Relaxed crystal structures

KAgO2 (Cmcm), relaxed in r2SCAN:
{"group": "Cmcm", "cell": {"a": 4.167, "b": 12.131, "c": 5.913}, "sites": [["K", "4c", 0, 0.2085, 0.25], ["Ag", "4c", 0, 0.497, 0.25], ["O", "8f", 0, 0.389, 0.5062]]}

CsLiO2 (Cmcm), relaxed in r2SCAN:
{"group": "Cmcm", "cell": {"a": 5.037, "b": 10.153, "c": 6.691}, "sites": [["Cs", "4c", 0, 0.1781, 0.25], ["Li", "4c", 0, 0.496, 0.25], ["O", "8f", 0, 0.4245, 0.4999]]}

BaCdO2 (Cmcm), relaxed in r2SCAN:
{"group": "Cmcm", "cell": {"a": 4.11, "b": 12.377, "c": 6.368}, "sites": [["Ba", "4c", 0, 0.2077, 0.25], ["Cd", "4c", 0, 0.4861, 0.25], ["O", "8f", 0, 0.3741, 0.5155]]}

BaZnO2 (Cmcm), relaxed in r2SCAN:
{"group": "Cmcm", "cell": {"a": 4.299, "b": 11.635, "c": 5.91}, "sites": [["Ba", "4c", 0, 0.1982, 0.25], ["Zn", "4c", 0, 0.487, 0.25], ["O", "8f", 0, 0.3819, 0.5105]]}

SrZnO2 (Cmcm), relaxed in r2SCAN:
{"group": "Cmcm", "cell": {"a": 3.868, "b": 11.345, "c": 5.829}, "sites": [["Sr", "4c", 0, 0.205, 0.25], ["Zn", "4c", 0, 0.4864, 0.25], ["O", "8f", 0, 0.3776, 0.5122]]}

NaAgO2 (Cmcm), relaxed in r2SCAN:
{"group": "Cmcm", "cell": {"a": 3.506, "b": 11.326, "c": 5.778}, "sites": [["Na", "4c", 0, 0.2172, 0.25], ["Ag", "4c", 0, 0.4961, 0.25], ["O", "8f", 0, 0.3783, 0.5082]]}
